Relaxed surfaces of SiGeLi2Pd4 (P4/mmm)

Miller indices refer to the conventional cell with roughly a = 4.2 Å, c = 5.9 Å. A slab's termination, or an adsorbate's site, needn't be the most stable one. Unless it was free, the lattice is the bulk crystal's, which may come from another functional.

A (112) slab with O added as an adsorbate (4 Ge, 8 Li, 1 O, 16 Pd and 4 Si atoms), relaxed in RPBE with the first 16 atoms held:
33
Lattice="6.0426 0 0 0 8.608 0 0 0 20.8119" pbc="T T F"
Li 0 6.491 5.504
Li 0 2.201 5.613
Ge 3.021 2.2 5.855
Pd 1.6 4.397 6.113
Pd 4.442 4.397 6.113
Si 3.021 6.494 6.059
Pd 1.627 8.596 6.057
Pd 4.416 8.596 6.057
Ge 0 0.089 8.019
Si 0 4.352 8.032
Li 3.021 0.062 8.138
Pd 1.528 2.253 8.105
Pd 4.514 2.253 8.105
Pd 1.488 6.485 8.08
Pd 4.554 6.485 8.08
Li 3.021 4.379 8.176
Li 0.003 2.253 10.144
Si 3.013 2.28 10.225
Pd 1.491 4.356 10.177
Pd 4.532 4.39 10.19
Li 6.031 6.573 10.178
Pd 1.528 0.151 10.27
Pd 4.517 0.152 10.26
Ge 3.022 6.553 10.256
Pd 4.577 2.232 12.148
Pd 1.481 2.425 12.179
Pd 1.432 6.516 12.205
Pd 4.617 6.715 12.283
Si 0.059 0.055 12.362
Ge 5.971 4.477 12.447
Li 3.101 4.456 12.759
Li 2.827 0.19 13.23
O 1.036 0.633 13.56

A (112) slab with O added as an adsorbate (4 Ge, 8 Li, 1 O, 16 Pd and 4 Si atoms), relaxed in RPBE with the first 16 atoms held:
33
Lattice="6.0426 0 0 0 8.608 0 0 0 20.8119" pbc="T T F"
Li 0 6.491 5.504
Li 0 2.201 5.613
Ge 3.021 2.2 5.855
Pd 1.6 4.397 6.113
Pd 4.442 4.397 6.113
Si 3.021 6.494 6.059
Pd 1.627 8.596 6.057
Pd 4.416 8.596 6.057
Ge 0 0.089 8.019
Si 0 4.352 8.032
Li 3.021 0.062 8.138
Pd 1.528 2.253 8.105
Pd 4.514 2.253 8.105
Pd 1.488 6.485 8.08
Pd 4.554 6.485 8.08
Li 3.021 4.379 8.176
Li 6.035 2.197 10.138
Pd 1.52 0.078 10.244
Si 3.024 2.209 10.22
Pd 4.519 4.303 10.207
Pd 1.482 4.363 10.178
Li 0.004 6.508 10.182
Pd 4.514 0.058 10.26
Ge 3.007 6.49 10.258
Pd 1.485 2.257 12.134
Pd 4.6 2.078 12.218
Pd 4.623 6.551 12.207
Si 0.063 0.13 12.342
Pd 1.437 6.315 12.261
Ge 5.971 4.272 12.465
Li 3.112 4.314 12.782
Li 2.841 8.604 13.179
O 1.049 8.187 13.544

A (112) slab with O added as an adsorbate (4 Ge, 8 Li, 1 O, 16 Pd and 4 Si atoms), relaxed in RPBE with the first 16 atoms held:
33
Lattice="6.0426 0 0 0 8.608 0 0 0 20.8119" pbc="T T F"
Li 0 6.491 5.504
Li 0 2.201 5.613
Ge 3.021 2.2 5.855
Pd 1.6 4.397 6.113
Pd 4.442 4.397 6.113
Si 3.021 6.494 6.059
Pd 1.627 8.596 6.057
Pd 4.416 8.596 6.057
Ge 0 0.089 8.019
Si 0 4.352 8.032
Li 3.021 0.062 8.138
Pd 1.528 2.253 8.105
Pd 4.514 2.253 8.105
Pd 1.488 6.485 8.08
Pd 4.554 6.485 8.08
Li 3.021 4.379 8.176
Li 0 2.23 10.13
Pd 1.49 4.361 10.178
Pd 4.552 4.361 10.178
Ge 3.021 6.534 10.237
Li 0 6.572 10.169
Pd 1.529 0.139 10.305
Pd 4.513 0.139 10.305
Si 3.021 2.283 10.257
Pd 1.466 2.334 12.162
Pd 4.576 2.334 12.162
Pd 1.451 6.547 12.238
Pd 4.592 6.547 12.238
Si 0 8.484 12.298
Ge 0 4.458 12.411
Li 3.021 0.134 12.847
Li 3.021 4.387 12.763
O 0 0.967 13.514

A (112) slab (4 Ge, 8 Li, 16 Pd and 4 Si atoms), relaxed in RPBE with the first 16 atoms held:
32
Lattice="6.0426 0 0 0 8.608 0 0 0 20.8119" pbc="T T F"
Li 0 6.491 5.504
Li 0 2.201 5.613
Ge 3.021 2.2 5.855
Pd 1.6 4.397 6.113
Pd 4.442 4.397 6.113
Si 3.021 6.494 6.059
Pd 1.627 8.596 6.057
Pd 4.416 8.596 6.057
Ge 0 0.089 8.019
Si 0 4.352 8.032
Li 3.021 0.062 8.138
Pd 1.528 2.253 8.105
Pd 4.514 2.253 8.105
Pd 1.488 6.485 8.08
Pd 4.554 6.485 8.08
Li 3.021 4.379 8.176
Li 6.04 2.229 10.133
Pd 1.53 0.114 10.226
Pd 4.512 0.113 10.226
Pd 1.493 4.351 10.2
Pd 4.543 4.351 10.202
Li 6.041 6.536 10.172
Si 3.019 2.25 10.277
Ge 3.019 6.514 10.293
Pd 1.416 2.201 12.193
Pd 4.62 2.201 12.193
Si 6.041 0.101 12.259
Pd 1.389 6.602 12.251
Pd 4.648 6.601 12.251
Ge 6.038 4.394 12.463
Li 3.017 4.392 12.711
Li 3.02 0.103 12.784

A (112) slab with CO added as an adsorbate (1 C, 4 Ge, 8 Li, 1 O, 16 Pd and 4 Si atoms), relaxed in RPBE with the first 16 atoms held:
34
Lattice="6.0426 0 0 0 8.608 0 0 0 20.8119" pbc="T T F"
Li 0 6.491 5.504
Li 0 2.201 5.613
Ge 3.021 2.2 5.855
Pd 1.6 4.397 6.113
Pd 4.442 4.397 6.113
Si 3.021 6.494 6.059
Pd 1.627 8.596 6.057
Pd 4.416 8.596 6.057
Ge 0 0.089 8.019
Si 0 4.352 8.032
Li 3.021 0.062 8.138
Pd 1.528 2.253 8.105
Pd 4.514 2.253 8.105
Pd 1.488 6.485 8.08
Pd 4.554 6.485 8.08
Li 3.021 4.379 8.176
Li 0 2.195 10.113
Pd 1.535 0.046 10.239
Pd 4.508 0.046 10.239
Pd 1.502 4.359 10.209
Pd 4.541 4.359 10.209
Ge 3.021 6.493 10.24
Si 3.021 2.22 10.281
Li 0 6.511 10.256
Si 0 0.079 12.244
Pd 1.411 2.172 12.162
Pd 4.632 2.172 12.162
Ge 0 4.35 12.425
Pd 1.502 6.575 12.424
Pd 4.54 6.575 12.424
Li 3.021 4.272 12.708
Li 3.021 0.188 12.811
C 3.021 6.535 13.882
O 3.021 6.516 15.061

A (112) slab with CO added as an adsorbate (1 C, 4 Ge, 8 Li, 1 O, 16 Pd and 4 Si atoms), relaxed in RPBE with the first 16 atoms held:
34
Lattice="6.0426 0 0 0 8.608 0 0 0 20.8119" pbc="T T F"
Li 0 6.491 5.504
Li 0 2.201 5.613
Ge 3.021 2.2 5.855
Pd 1.6 4.397 6.113
Pd 4.442 4.397 6.113
Si 3.021 6.494 6.059
Pd 1.627 8.596 6.057
Pd 4.416 8.596 6.057
Ge 0 0.089 8.019
Si 0 4.352 8.032
Li 3.021 0.062 8.138
Pd 1.528 2.253 8.105
Pd 4.514 2.253 8.105
Pd 1.488 6.485 8.08
Pd 4.554 6.485 8.08
Li 3.021 4.379 8.176
Li 0.011 2.221 10.122
Pd 4.513 0.097 10.208
Pd 1.512 4.389 10.238
Pd 4.546 4.364 10.185
Li 0.056 6.537 10.23
Pd 1.551 0.06 10.28
Si 3.016 2.245 10.274
Ge 3.028 6.514 10.279
Si 6.017 0.131 12.228
Pd 1.41 2.203 12.179
Pd 4.6 2.201 12.169
Pd 4.682 6.605 12.234
Ge 6.016 4.363 12.402
Pd 1.489 6.643 12.552
Li 3.03 4.382 12.686
Li 3.066 0.15 12.795
C 2.307 6.578 14.309
O 2.543 6.551 15.446
